Relaxed surfaces of ScZr4Te8 (R-3m)

Miller indices refer to the conventional cell with roughly a = 8.0 Å, c = 21.0 Å. A slab's termination, or an adsorbate's site, needn't be the most stable one. Unless it was free, the lattice is the bulk crystal's, which may come from another functional.

A (0001) slab with OH added as an adsorbate (1 H, 1 O, 4 Sc, 32 Te and 16 Zr atoms), relaxed in r2SCAN with the first 27 atoms held:
54
Lattice="8.0311 0 0 0 13.9102 0 0 0 28.9052" pbc="T T F"
Sc 0 13.901 6.926
Te 0 11.399 7.832
Te 2.137 1.288 7.86
Te 5.894 1.288 7.86
Te 4.016 11.593 7.903
Te 0 4.651 7.984
Te 4.016 4.657 8.004
Te 2.008 8.101 7.973
Te 6.023 8.101 7.973
Zr 1.959 12.789 9.616
Zr 6.072 12.789 9.616
Zr 0 2.271 9.685
Zr 2.024 5.819 9.725
Zr 6.007 5.819 9.725
Zr 0 9.337 9.718
Zr 4.016 9.298 9.691
Zr 4.016 2.263 9.752
Te 0 13.896 11.444
Te 4.016 0.002 11.467
Te 2.014 3.45 11.506
Te 6.017 3.45 11.506
Te 0 6.99 11.527
Te 4.016 6.984 11.485
Te 1.979 10.457 11.484
Te 6.052 10.457 11.484
Sc 4.016 11.613 13.138
Sc 0 4.615 13.267
Te 0 2.276 14.883
Te 2.041 5.813 14.889
Te 5.99 5.813 14.889
Te 4.016 9.246 14.884
Te 0 9.261 14.912
Te 1.986 12.762 14.89
Te 6.046 12.762 14.89
Te 4.016 2.324 14.952
Zr 0 0.036 16.666
Zr 4.016 0.003 16.678
Zr 1.998 3.479 16.696
Zr 6.033 3.479 16.696
Zr 0 6.948 16.698
Zr 4.016 6.921 16.689
Zr 1.986 10.404 16.693
Zr 6.045 10.404 16.693
Te 2.01 8.113 18.441
Te 6.022 8.113 18.442
Te 0 11.587 18.42
Te 4.016 11.581 18.417
Te 1.931 1.092 18.495
Te 6.101 1.092 18.495
Te 0 4.638 18.461
Te 4.016 4.74 18.508
Sc 4.016 2.324 19.839
O 4.017 2.331 21.677
H 4.043 2.334 22.631

A (0001) slab with C added as an adsorbate (1 C, 4 Sc, 32 Te and 16 Zr atoms), relaxed in RPBE with the first 43 atoms held:
53
Lattice="8.0744 0 0 0 13.9852 0 0 0 29.252" pbc="T T F"
Sc 0 13.971 6.993
Te 2.16 1.313 7.905
Te 5.915 1.313 7.905
Te 0 11.441 7.898
Te 4.037 11.654 7.946
Te 0 4.682 8.036
Te 2.019 8.136 8.033
Te 6.055 8.136 8.033
Te 4.037 4.694 8.056
Zr 1.981 12.872 9.683
Zr 6.094 12.872 9.683
Zr 0 2.285 9.751
Zr 4.037 2.305 9.844
Zr 2.035 5.837 9.814
Zr 6.039 5.837 9.814
Zr 0 9.341 9.81
Zr 4.037 9.35 9.771
Te 0 13.97 11.522
Te 4.037 -0.001 11.564
Te 2.012 3.463 11.623
Te 6.062 3.463 11.623
Te 4.037 7.024 11.58
Te 1.991 10.528 11.581
Te 6.083 10.528 11.581
Te 0 7.019 11.651
Sc 4.037 11.672 13.305
Sc 0 4.644 13.447
Te 4.037 9.297 15.101
Te 2.025 12.854 15.129
Te 6.05 12.854 15.129
Te 0 2.332 15.188
Te 4.037 2.347 15.23
Te 2.046 5.788 15.171
Te 6.028 5.788 15.171
Te 0 9.293 15.172
Zr 0 0.026 16.908
Zr 4.037 6.975 16.942
Zr 2.002 10.479 16.938
Zr 6.072 10.479 16.938
Zr 4.037 0.046 17.001
Zr 0 6.966 16.981
Zr 2.057 3.445 17.069
Zr 6.018 3.445 17.069
C 4.037 2.319 17.307
Te 2.009 8.187 18.708
Te 6.065 8.187 18.708
Te 0 11.586 18.688
Te 4.037 11.603 18.715
Te 0 4.67 18.804
Te 1.777 0.878 18.99
Te 6.297 0.878 18.99
Te 4.037 5.047 19.018
Sc 4.037 2.34 19.387

A (0001) slab (4 Sc, 32 Te and 16 Zr atoms), relaxed in RPBE with the first 43 atoms held:
52
Lattice="8.0744 0 0 0 13.9852 0 0 0 29.252" pbc="T T F"
Sc 0 13.971 6.993
Te 2.16 1.313 7.905
Te 5.915 1.313 7.905
Te 0 11.441 7.898
Te 4.037 11.654 7.946
Te 0 4.682 8.036
Te 2.019 8.136 8.033
Te 6.055 8.136 8.033
Te 4.037 4.694 8.056
Zr 1.981 12.872 9.683
Zr 6.094 12.872 9.683
Zr 0 2.285 9.751
Zr 4.037 2.305 9.844
Zr 2.035 5.837 9.814
Zr 6.039 5.837 9.814
Zr 0 9.341 9.81
Zr 4.037 9.35 9.771
Te 0 13.97 11.522
Te 4.037 -0.001 11.564
Te 2.012 3.463 11.623
Te 6.062 3.463 11.623
Te 4.037 7.024 11.58
Te 1.991 10.528 11.581
Te 6.083 10.528 11.581
Te 0 7.019 11.651
Sc 4.037 11.672 13.305
Sc 0 4.644 13.447
Te 4.037 9.297 15.101
Te 2.025 12.854 15.129
Te 6.05 12.854 15.129
Te 0 2.332 15.188
Te 4.037 2.347 15.23
Te 2.046 5.788 15.171
Te 6.028 5.788 15.171
Te 0 9.293 15.172
Zr 0 0.026 16.908
Zr 4.037 6.975 16.942
Zr 2.002 10.479 16.938
Zr 6.072 10.479 16.938
Zr 4.037 0.046 17.001
Zr 0 6.966 16.981
Zr 2.057 3.445 17.069
Zr 6.018 3.445 17.069
Te 2.018 8.179 18.72
Te 6.057 8.179 18.72
Te 0 11.623 18.696
Te 4.037 11.634 18.715
Te 1.872 1.023 18.845
Te 6.203 1.023 18.845
Te 0 4.663 18.808
Te 4.037 4.871 18.859
Sc 4.037 2.335 19.759

A (0001) slab with S added as an adsorbate (1 S, 4 Sc, 32 Te and 16 Zr atoms), relaxed in r2SCAN with the first 27 atoms held:
53
Lattice="8.0311 0 0 0 13.9102 0 0 0 28.9052" pbc="T T F"
Sc 0 13.901 6.926
Te 0 11.399 7.832
Te 2.137 1.288 7.86
Te 5.894 1.288 7.86
Te 4.016 11.593 7.903
Te 0 4.651 7.984
Te 4.016 4.657 8.004
Te 2.008 8.101 7.973
Te 6.023 8.101 7.973
Zr 1.959 12.789 9.616
Zr 6.072 12.789 9.616
Zr 0 2.271 9.685
Zr 2.024 5.819 9.725
Zr 6.007 5.819 9.725
Zr 0 9.337 9.718
Zr 4.016 9.298 9.691
Zr 4.016 2.263 9.752
Te 0 13.896 11.444
Te 4.016 0.002 11.467
Te 2.014 3.45 11.506
Te 6.017 3.45 11.506
Te 0 6.99 11.527
Te 4.016 6.984 11.485
Te 1.979 10.457 11.484
Te 6.052 10.457 11.484
Sc 4.016 11.613 13.138
Sc 0 4.615 13.267
Te 4.012 2.324 14.948
Te 8.03 2.263 14.898
Te 2.045 5.828 14.897
Te 5.987 5.827 14.897
Te 0.002 9.272 14.919
Te 4.018 9.257 14.884
Te 1.987 12.766 14.893
Te 6.047 12.764 14.888
Zr 4.019 0.002 16.692
Zr 1.992 3.493 16.685
Zr 6.03 3.492 16.684
Zr 0.003 6.968 16.707
Zr 4.02 6.991 16.708
Zr 1.994 10.412 16.704
Zr 6.044 10.418 16.705
Zr 8.028 13.885 16.692
Te 8.026 4.638 18.449
Te 4.017 11.588 18.431
Te 1.957 1.121 18.483
Te 6.088 1.117 18.467
Te 4.013 4.722 18.477
Te 2.008 8.119 18.464
Te 6.027 8.121 18.462
Te 0.004 11.582 18.456
Sc 4.075 2.347 20.1
S 4.871 2.451 22.111

A (0001) slab with S added as an adsorbate (1 S, 4 Sc, 32 Te and 16 Zr atoms), relaxed in r2SCAN with the first 27 atoms held:
53
Lattice="8.0311 0 0 0 13.9102 0 0 0 28.9052" pbc="T T F"
Sc 0 13.901 6.926
Te 0 11.399 7.832
Te 2.137 1.288 7.86
Te 5.894 1.288 7.86
Te 4.016 11.593 7.903
Te 0 4.651 7.984
Te 4.016 4.657 8.004
Te 2.008 8.101 7.973
Te 6.023 8.101 7.973
Zr 1.959 12.789 9.616
Zr 6.072 12.789 9.616
Zr 0 2.271 9.685
Zr 2.024 5.819 9.725
Zr 6.007 5.819 9.725
Zr 0 9.337 9.718
Zr 4.016 9.298 9.691
Zr 4.016 2.263 9.752
Te 0 13.896 11.444
Te 4.016 0.002 11.467
Te 2.014 3.45 11.506
Te 6.017 3.45 11.506
Te 0 6.99 11.527
Te 4.016 6.984 11.485
Te 1.979 10.457 11.484
Te 6.052 10.457 11.484
Sc 4.016 11.613 13.138
Sc 0 4.615 13.267
Te 0 2.263 14.907
Te 2.045 5.829 14.898
Te 5.986 5.829 14.898
Te 0 9.273 14.916
Te 4.016 9.257 14.879
Te 1.983 12.765 14.887
Te 6.048 12.765 14.887
Te 4.016 2.324 14.951
Zr 1.999 3.498 16.686
Zr 6.032 3.498 16.686
Zr 0 6.975 16.705
Zr 4.016 7.003 16.709
Zr 1.993 10.414 16.701
Zr 6.038 10.414 16.701
Zr 0 13.868 16.694
Zr 4.016 13.901 16.686
Te 0 4.642 18.448
Te 4.016 11.589 18.43
Te 1.951 1.119 18.47
Te 6.08 1.119 18.47
Te 4.016 4.722 18.478
Te 2.006 8.122 18.466
Te 6.025 8.122 18.466
Te 0 11.576 18.457
Sc 4.016 2.324 20.117
S 4.016 2.27 22.272

A (02-21) slab (8 Sc, 64 Te and 32 Zr atoms), relaxed in r2SCAN+rVV10:
104
Lattice="14.5292 0 0 4.3843 15.3486 0 0 0 28.6347" pbc="T T F"
Te 12.555 2.595 7.79
Te 15.851 14.188 7.787
Te 13.936 6.351 7.971
Te 15.052 10.272 7.975
Te 8.851 14.069 7.99
Te 6.719 6.384 8.052
Te 5.909 2.525 8.243
Te 8.113 10.07 8.293
Sc 13.412 0.311 9.091
Zr 10.547 1.14 9.434
Zr 12.019 4.904 9.414
Zr 13.218 8.673 9.357
Zr 14.182 12.51 9.419
Zr 3.864 1.02 9.508
Zr 7.145 12.433 9.519
Zr 4.848 4.923 9.56
Zr 5.923 8.602 9.574
Te 2.394 3.441 10.031
Te 9.432 3.75 9.971
Te 10.651 7.331 9.952
Te 4.619 11.154 10.04
Te 11.743 11.163 9.963
Te 12.606 14.869 9.981
Te 3.416 7.333 10.109
Te 5.767 14.946 10.14
Sc 7.317 2.078 10.764
Sc 9.477 9.724 10.851
Te 12.205 0.667 11.686
Te 13.37 4.463 11.734
Te 15.576 12.171 11.73
Te 14.458 8.317 11.8
Te 5.006 0.629 11.999
Te 6.077 4.503 12.003
Te 7.189 8.289 12.02
Te 8.337 12.181 12.01
Zr 10.836 3.123 12.601
Zr 14.138 14.648 12.607
Zr 11.992 6.958 12.653
Zr 13.094 10.773 12.659
Zr 3.546 3.102 12.79
Zr 4.677 6.967 12.824
Zr 5.782 10.835 12.798
Zr 6.915 14.621 12.906
Te 8.375 1.756 13.371
Te 2.245 5.628 13.429
Te 9.56 5.584 13.386
Te 3.334 9.389 13.432
Te 10.626 9.419 13.416
Te 11.761 13.226 13.396
Te 1.127 1.668 13.489
Te 4.47 13.325 13.492
Sc 14.526 4.146 14.318
Sc 16.724 11.829 14.316
Te 12.252 2.65 15.142
Te 15.595 14.307 15.145
Te 4.96 2.749 15.238
Te 6.095 6.556 15.219
Te 13.388 6.586 15.202
Te 14.476 10.346 15.206
Te 7.161 10.39 15.249
Te 8.346 14.219 15.264
Zr 9.806 1.353 15.728
Zr 10.939 5.139 15.837
Zr 12.045 9.008 15.81
Zr 13.176 12.873 15.845
Zr 2.584 1.327 16.028
Zr 3.627 5.202 15.976
Zr 4.729 9.016 15.982
Zr 5.885 12.852 16.034
Te 8.385 3.794 16.625
Te 9.533 7.686 16.615
Te 10.644 11.472 16.632
Te 11.716 15.346 16.636
Te 2.263 7.658 16.835
Te 1.145 3.804 16.904
Te 3.351 11.512 16.901
Te 4.516 15.308 16.948
Sc 7.244 6.251 17.784
Sc 9.404 13.897 17.871
Te 10.954 1.029 18.494
Te 13.306 8.642 18.525
Te 12.102 4.82 18.595
Te 14.327 12.534 18.603
Te 4.115 1.106 18.653
Te 4.978 4.812 18.672
Te 6.071 8.644 18.683
Te 7.29 12.225 18.664
Zr 9.576 3.542 19.115
Zr 10.799 7.373 19.06
Zr 11.873 11.051 19.075
Zr 12.857 14.955 19.127
Zr 2.539 3.465 19.216
Zr 4.703 11.07 19.221
Zr 6.175 14.835 19.2
Zr 3.503 7.301 19.278
Sc 13.455 0.316 19.543
Te 8.608 5.905 20.342
Te 10.813 13.45 20.392
Te 7.87 1.906 20.645
Te 10.002 9.591 20.583
Te 1.67 5.703 20.66
Te 2.785 9.624 20.664
Te 0.871 1.787 20.848
Te 4.166 13.38 20.845

A (10-11) slab (2 Sc, 16 Te and 8 Zr atoms), relaxed in r2SCAN+rVV10 with the first 9 atoms held:
26
Lattice="7.9813 0 0 -3.9906 7.2646 0 0 0 28.1818" pbc="T T F"
Sc 0 0 12.417
Zr -1.995 3.632 12.417
Zr 1.995 3.632 12.417
Te 0 2.308 14.127
Te 3.991 2.329 14.068
Te -1.952 6.076 14.055
Te 1.952 6.076 14.055
Zr 0 4.728 15.694
Zr 3.991 4.728 15.694
Te 1.997 3.123 7.284
Te 5.984 3.123 7.284
Zr 0 2.691 9.196
Zr 3.991 2.673 9.16
Te 2.02 1.171 10.716
Te 5.961 1.171 10.716
Te 0 4.996 10.727
Te 3.991 4.988 10.658
Te 0 7.258 17.053
Te 1.932 3.346 17.365
Te 6.049 3.346 17.365
Te 3.991 7.184 17.352
Zr -1.959 5.814 18.766
Zr 1.959 5.814 18.766
Sc 3.991 2.17 18.948
Te 3.991 4.654 20.553
Te 0 6.956 20.666

A (02-21) slab (4 Sc, 32 Te and 16 Zr atoms), relaxed in r2SCAN+rVV10 with the first 21 atoms held:
52
Lattice="7.9813 0 0 -3.9906 13.9704 0 0 0 27.8188" pbc="T T F"
Te 0 11.594 11.725
Te 1.952 4.597 11.798
Te 6.029 4.597 11.798
Te 3.991 11.549 11.767
Zr 0 2.638 12.613
Zr 3.991 2.638 12.613
Zr -1.995 9.623 12.613
Zr 1.995 9.623 12.613
Te 1.952 0.678 13.428
Te 6.029 0.678 13.428
Te 0 7.697 13.459
Te 3.991 7.651 13.501
Sc 0 12.83 14.317
Te 0 4.039 15.133
Te 3.991 3.993 15.176
Te -2.038 11.012 15.206
Te 2.038 11.012 15.206
Zr 1.995 2.068 16.022
Zr 5.986 2.068 16.022
Zr 0 9.053 16.022
Zr 3.991 9.053 16.022
Te 0 4.634 7.794
Te -2.016 11.293 7.814
Te 2.016 11.293 7.814
Te 3.991 5.133 8.168
Sc 3.991 12.722 9.117
Zr 2.03 3.401 9.315
Zr 5.951 3.401 9.315
Zr 3.991 9.8 9.492
Zr 0 10.089 9.468
Te 0 1.403 9.945
Te 3.991 1.358 9.873
Te -1.825 8.011 10.06
Te 1.825 8.011 10.06
Sc 3.991 6.438 10.855
Te 2.031 6.984 16.709
Te 5.95 6.984 16.709
Te 0 0.064 16.828
Te 3.991 0.03 16.904
Sc 0 5.154 17.791
Te 2.038 3.402 18.719
Te 5.943 3.402 18.719
Te 0 10.232 18.725
Te 3.991 10.299 18.673
Zr -2.049 8.223 19.2
Zr 2.049 8.223 19.2
Zr 0 1.33 19.288
Zr 3.991 1.328 19.315
Te 0 6.539 20.366
Te 3.991 6.826 20.672
Te -1.997 13.925 20.689
Te 1.997 13.925 20.689

A (10-10) slab (5 Sc, 40 Te and 20 Zr atoms), relaxed in r2SCAN+rVV10 with the first 26 atoms held:
65
Lattice="7.9813 0 0 0 20.6686 0 0 0 27.6967" pbc="T T F"
Te 3.991 5.243 12.108
Sc 0 0 12.157
Te 0 5.205 12.157
Zr 0 10.334 12.157
Zr 3.991 10.334 12.157
Te 3.991 15.426 12.207
Te 0 15.464 12.157
Zr 1.995 3.445 13.309
Zr 5.986 3.445 13.309
Te 1.952 8.536 13.285
Te 6.029 8.536 13.285
Te 2.038 19.022 13.334
Te 5.943 19.022 13.334
Te 0 12.132 14.412
Te 0 1.647 14.511
Te 3.991 1.685 14.461
Sc 3.991 6.89 14.461
Te 3.991 12.094 14.461
Zr 0 17.224 14.461
Zr 3.991 17.224 14.461
Te 1.952 5.243 15.638
Te 6.029 5.243 15.638
Zr 1.995 10.334 15.613
Zr 5.986 10.334 15.613
Te 2.038 15.426 15.589
Te 5.943 15.426 15.589
Te 0 11.856 7.212
Te 3.991 12.385 7.474
Te 1.978 4.389 8.356
Te 6.003 4.389 8.356
Zr 2.009 10.817 8.887
Zr 5.973 10.817 8.887
Te 3.991 16.845 8.995
Sc 0 6.024 9.398
Te 0 8.826 9.63
Te 3.991 8.83 9.606
Te 0 18.783 9.736
Sc 3.991 13.922 9.872
Zr 0 3.144 10.192
Zr 3.991 3.372 10.162
Te 2.136 1.425 11.052
Te 5.845 1.425 11.052
Zr 1.972 17.244 11.138
Zr 6.01 17.244 11.138
Te 1.966 12.335 11.203
Te 6.016 12.335 11.203
Zr 0 3.341 16.647
Zr 3.991 3.356 16.654
Te 0 8.526 16.8
Te 0 18.997 16.849
Te 3.991 19.042 16.777
Te 3.991 8.494 16.853
Sc 0 13.797 16.856
Zr 2.038 17.152 17.759
Zr 5.944 17.152 17.759
Te 2.039 12.168 18.009
Te 5.942 12.168 18.009
Te 1.994 2.27 18.28
Te 5.987 2.27 18.28
Zr 3.991 10.239 18.988
Zr 0 10.251 18.972
Te 0 15.605 19.148
Te 3.991 16.15 19.518
Te 1.995 9.22 20.634
Te 5.986 9.22 20.634

A (21-34) slab (5 Sc, 40 Te and 20 Zr atoms), relaxed in r2SCAN+rVV10 with the first 32 atoms held:
65
Lattice="8.2885 0 0 -0.6031 19.6682 0 0 0 29.0903" pbc="T T F"
Te 6.266 4.787 12.213
Zr 6.066 9.775 12.239
Te 1.82 14.69 12.163
Zr 1.62 19.609 12.239
Te 2.023 4.86 12.315
Te 5.866 14.764 12.265
Zr 4.144 3.239 13.404
Te -0.06 8.155 13.404
Te 3.962 8.168 13.421
Zr -0.302 13.073 13.404
Sc 3.843 13.073 13.404
Te -0.543 17.991 13.405
Te 3.723 17.978 13.388
Te 6.266 1.618 14.494
Te 1.82 11.382 14.544
Te 2.023 1.691 14.596
Zr 6.066 6.536 14.57
Te 5.866 11.455 14.646
Zr 1.62 16.371 14.57
Sc 0 0 15.736
Zr 4.144 0 15.736
Te -0.12 4.905 15.719
Te 3.903 4.918 15.737
Zr -0.302 9.834 15.736
Te 3.782 14.751 15.735
Te 7.805 14.763 15.753
Te 1.82 8.213 16.826
Zr 6.066 3.298 16.902
Te 5.866 8.286 16.927
Zr 1.62 13.132 16.902
Te 5.662 17.977 16.876
Te 1.42 18.051 16.977
Te 2.333 1.589 7.544
Te 7.66 14.667 8.604
Te 2.224 5.895 9.004
Sc 3.533 19.621 9.029
Zr 0.167 19.573 9.267
Te 6.028 18.194 9.424
Te 6.159 7.981 9.787
Te 2.037 17.56 9.959
Zr 2.333 3.101 10.059
Zr 6.336 12.955 10.258
Te 4.038 11.445 10.857
Zr -0.338 16.43 10.928
Te 4.532 1.609 11.133
Sc -0.012 6.51 11.092
Te 0.03 11.255 11.093
Te 0.142 1.782 11.218
Zr 4.198 6.449 11.201
Sc 3.842 6.481 17.945
Te 7.532 11.752 17.948
Te 0.018 1.585 17.965
Zr 3.401 16.476 18.066
Te 3.958 1.667 18.165
Zr 8.009 6.684 18.176
Te 3.456 11.493 18.485
Zr 1.18 10.038 18.842
Zr 6.018 0.131 19.196
Te 1.643 14.806 19.263
Te 5.802 5.074 19.357
Te 1.836 5.02 19.466
Zr 7.897 3.41 19.909
Te -0.172 8.338 20.518
Te 4.174 17.683 20.49
Te 6.79 1.513 21.576

A (21-34) slab (8 Sc, 64 Te and 32 Zr atoms), relaxed in r2SCAN+rVV10 with the first 33 atoms held:
104
Lattice="8.2885 0 0 -0.6031 19.6682 0 0 0 36.0846" pbc="T T F"
Sc 0 0 15.736
Zr 4.144 0 15.736
Te -0.12 4.905 15.719
Te 3.903 4.918 15.737
Zr -0.302 9.834 15.736
Te 3.782 14.751 15.735
Te 7.805 14.763 15.753
Te 1.82 8.213 16.826
Zr 6.066 3.298 16.902
Te 5.866 8.286 16.927
Zr 1.62 13.132 16.902
Te 5.662 17.977 16.876
Te 1.42 18.051 16.977
Te 3.962 1.69 18.084
Te 8.228 1.678 18.067
Sc 3.843 6.595 18.067
Zr 7.987 6.595 18.067
Te 3.723 11.5 18.05
Te 7.746 11.513 18.068
Zr 3.541 16.429 18.067
Zr 6.066 0.059 19.233
Te 1.82 4.905 19.207
Zr 1.62 9.893 19.233
Te 5.662 14.808 19.157
Te 5.866 4.978 19.309
Te 1.42 14.881 19.259
Zr 7.987 3.357 20.399
Te 3.782 8.273 20.398
Te 7.805 8.286 20.416
Zr 3.541 13.191 20.399
Sc 7.685 13.191 20.399
Te 3.3 18.108 20.4
Te 7.566 18.096 20.382
Te 2.353 1.852 7.606
Te 7.513 14.753 8.583
Sc 4.095 0.109 9.003
Te 2.202 5.877 9.106
Zr 0.795 0.069 9.195
Te 6.03 18.359 9.281
Te 6.133 7.857 9.811
Te 2.015 17.634 9.843
Zr 2.396 3.151 10.275
Zr 6.315 13.125 10.393
Te 4.04 11.525 10.819
Zr -0.432 16.648 10.785
Sc 0.058 6.42 11.096
Te -0.021 11.31 11.084
Te 4.636 1.602 11.178
Te 0.149 1.789 11.27
Zr 4.144 6.295 11.275
Zr 6.024 9.707 12.081
Te 1.643 14.741 12.132
Zr 1.697 19.65 12.13
Te 6.323 4.766 12.253
Te 5.947 14.903 12.445
Te 1.915 4.882 12.614
Te -0.1 8.177 13.346
Sc 3.725 13.15 13.32
Te -0.486 18.043 13.328
Zr 4.099 3.243 13.387
Te 3.921 8.163 13.357
Te 3.753 17.978 13.388
Zr -0.222 12.976 13.561
Te 6.263 1.625 14.535
Te 5.827 11.384 14.524
Te 2.04 1.649 14.613
Zr 6.064 6.541 14.616
Te 1.9 11.325 14.556
Zr 1.654 16.399 14.568
Te 1.835 1.833 21.521
Zr 5.445 16.492 21.523
Te 5.862 1.82 21.576
Zr 1.602 6.661 21.589
Te 1.375 11.602 21.627
Te 5.628 11.572 21.656
Sc 3.803 0.119 22.628
Zr 8.015 0.187 22.65
Te 7.701 5.002 22.695
Zr 3.394 9.909 22.671
Te 3.704 5.114 22.811
Te 3.398 14.887 22.759
Te 7.64 14.891 22.831
Te 5.612 8.284 23.755
Te 1.24 18.144 23.928
Te 5.246 18.253 23.924
Zr 1.623 3.55 24.002
Te 1.322 8.4 23.985
Zr 5.514 13.344 24.121
Te 3.824 1.723 24.92
Sc 7.621 6.539 24.927
Te 3.119 11.832 24.948
Te 7.772 1.833 25.106
Zr 7.22 16.728 25.061
Zr 3.519 6.824 25.22
Te 7.308 11.607 25.579
Zr 5.047 10.102 25.809
Zr 1.538 0.336 26.202
Te 5.442 15.064 26.333
Te 1.301 5.261 26.438
Te 5.631 5.148 26.51
Zr 3.393 3.54 26.887
Te -0.34 17.906 27.5
Te 3.727 8.484 27.561
Te 2.276 1.685 28.59

A (12-35) slab (5 Sc, 40 Te and 20 Zr atoms), relaxed in r2SCAN+rVV10 with the first 22 atoms held:
65
Lattice="8.2885 0 0 3.8427 20.7639 0 0 0 26.1625" pbc="T T F"
Zr 2.223 4.957 11.413
Zr 4.144 15.339 11.413
Sc 8.289 15.339 11.413
Te 10.311 17.315 11.917
Te 4.326 6.869 11.985
Te 8.349 6.875 11.964
Te 6.266 17.281 12.037
Zr 2.223 8.792 12.517
Zr 4.144 19.174 12.517
Te 6.469 0.304 12.997
Te 8.408 10.715 13.049
Te 2.423 0.269 13.118
Te 4.385 10.709 13.07
Sc 4.446 2.245 13.621
Zr 8.59 2.245 13.621
Zr 10.511 12.627 13.621
Te 6.469 4.221 14.125
Te 2.423 4.186 14.246
Te 4.326 14.539 14.194
Te 8.349 14.545 14.173
Zr 8.59 6.08 14.726
Zr 10.511 16.462 14.726
Te 2.706 1.992 7.429
Te 4.41 12.274 7.463
Te 6.139 5.908 8.11
Zr 3.975 4.139 8.507
Te 1.937 5.94 8.525
Zr 5.818 14.33 8.536
Te 8.102 15.993 8.468
Te 3.922 16.315 8.636
Zr 4.199 7.692 9.381
Sc 8.118 7.653 9.364
Zr 6.202 18.038 9.396
Te 2.005 9.602 9.595
Te 6.241 9.651 9.568
Te 8.236 19.881 9.614
Te 4.087 19.975 9.642
Zr 2.394 1.047 10.145
Zr 4.085 11.439 10.285
Te 8.5 2.972 10.814
Te 10.306 13.402 10.767
Te 4.492 3.048 10.944
Te 6.247 13.299 11.076
Te 8.41 18.442 15.144
Te 6.38 7.989 15.19
Te 4.451 18.398 15.202
Te 2.335 8.032 15.385
Sc 4.353 10.082 15.708
Zr 10.548 20.329 15.828
Zr 8.382 10.042 15.963
Te 4.599 1.45 16.49
Te 0.47 1.467 16.469
Te 2.274 11.812 16.541
Te 6.318 11.972 16.602
Zr 6.652 3.413 16.77
Zr 8.491 13.822 16.773
Te 8.977 5.074 17.494
Te 10.842 15.221 17.552
Zr 8.994 17.328 17.587
Zr 6.988 6.935 17.727
Sc 4.195 17.38 17.697
Te 6.666 15.827 18.116
Te 4.908 5.178 18.188
Te 8.233 9.14 18.738
Te 10.663 19.328 18.697

A (10-17) slab (4 Sc, 32 Te and 16 Zr atoms), relaxed in r2SCAN+rVV10 with the first 22 atoms held:
52
Lattice="7.9813 0 0 -3.9906 17.5379 0 0 0 28.6708" pbc="T T F"
Sc 0 0 12.286
Zr -1.995 8.769 12.286
Zr 1.995 8.769 12.286
Te 3.991 14.727 12.876
Te 0 14.757 12.931
Te 1.952 5.921 13.025
Te 6.029 5.921 13.025
Zr 0 11.947 13.644
Zr 3.991 11.947 13.644
Te 2.038 0.435 14.263
Te 5.943 0.435 14.263
Te 0 9.137 14.357
Te 3.991 9.167 14.412
Sc 3.991 6.356 15.002
Zr -1.995 15.125 15.002
Zr 1.995 15.125 15.002
Te 3.991 3.545 15.591
Te 0 3.576 15.646
Te -2.038 12.277 15.74
Te 2.038 12.277 15.74
Zr 0 0.766 16.359
Zr 3.991 0.766 16.359
Te 2.03 5.018 8.766
Te 5.951 5.018 8.766
Te 0 0.285 9.331
Zr 1.619 2.591 10.045
Zr 6.362 2.591 10.045
Te 0 8.107 10.099
Te 3.991 8.28 10.203
Sc 0 10.759 10.167
Zr 0 5.334 10.883
Zr 3.991 5.475 10.949
Te -2.103 11.659 11.534
Te 2.103 11.659 11.534
Te 3.991 2.551 11.603
Te 0 2.857 12.315
Te 2.029 6.859 17.086
Te 5.952 6.859 17.086
Te 3.991 15.5 17.075
Te 0 15.527 17.19
Sc 0 12.687 17.466
Zr 1.942 3.931 17.729
Zr 6.039 3.931 17.729
Te 1.995 1.152 18.44
Te 5.986 1.152 18.44
Te 0 10.306 18.669
Zr 0 7.534 19.229
Zr 3.991 6.908 19.31
Te 0 4.524 19.737
Te 3.991 4.19 19.835
Te 2.047 7.756 21.093
Te 5.934 7.756 21.093

A (10-17) slab (6 Sc, 48 Te and 24 Zr atoms), relaxed in r2SCAN+rVV10 with the first 22 atoms held:
78
Lattice="7.9813 0 0 -3.9906 17.5379 0 0 0 34.1014" pbc="T T F"
Sc 3.991 6.356 15.002
Zr -1.995 15.125 15.002
Zr 1.995 15.125 15.002
Te 3.991 3.545 15.591
Te 0 3.576 15.646
Te -2.038 12.277 15.74
Te 2.038 12.277 15.74
Zr 0 0.766 16.359
Zr 3.991 0.766 16.359
Te 1.952 6.792 16.978
Te 6.029 6.792 16.978
Te 0 15.524 17.127
Te 3.991 15.493 17.072
Zr 1.995 3.944 17.717
Zr 5.986 3.944 17.717
Sc 0 12.713 17.717
Te 0 9.901 18.307
Te 3.991 9.932 18.361
Te 2.038 1.096 18.456
Te 5.943 1.096 18.456
Zr 0 7.122 19.074
Zr 3.991 7.122 19.074
Te 1.992 4.983 8.739
Te 5.989 4.983 8.739
Te 0 0.274 9.436
Te 0 8.158 9.829
Te 3.991 8.268 10.03
Zr 1.61 2.593 10.074
Zr 6.372 2.593 10.074
Sc 0 10.818 10.136
Zr 3.991 5.498 10.847
Zr 0 5.531 10.898
Te -2.124 11.624 11.543
Te 2.124 11.624 11.543
Te 3.991 2.576 11.597
Zr -1.917 8.641 12.061
Zr 1.917 8.641 12.061
Te 0 2.972 12.31
Sc 0 0.061 12.458
Te 3.991 14.811 12.795
Te 0 14.761 12.91
Te 1.995 5.922 12.978
Te 5.986 5.922 12.978
Zr 0 11.934 13.593
Zr 3.991 12.123 13.706
Te 3.991 9.173 14.129
Te 0 9.101 14.217
Te 2.063 0.428 14.274
Te 5.918 0.428 14.274
Te -2.04 13.121 19.711
Te 2.04 13.121 19.711
Te 0 4.323 19.827
Te 3.991 4.301 19.783
Zr -1.995 10.262 20.443
Zr 1.995 10.262 20.443
Sc 0 1.529 20.471
Te 1.898 7.398 21.15
Te 6.083 7.398 21.15
Te 3.991 16.239 21.07
Te 0 16.29 21.066
Zr 0 13.428 21.804
Zr 3.991 13.357 21.816
Te 1.959 2.024 22.54
Te 6.022 2.024 22.54
Te 0 10.639 22.529
Te 3.991 10.626 22.651
Sc 3.991 7.793 22.825
Zr -1.937 16.615 23.167
Zr 1.937 16.615 23.167
Te -1.993 13.835 23.882
Te 1.993 13.835 23.882
Te 3.991 5.448 24.092
Zr 3.991 2.693 24.683
Zr 0 2.059 24.765
Te 0 17.217 25.173
Te 3.991 16.878 25.274
Te 1.945 2.906 26.548
Te 6.037 2.906 26.548
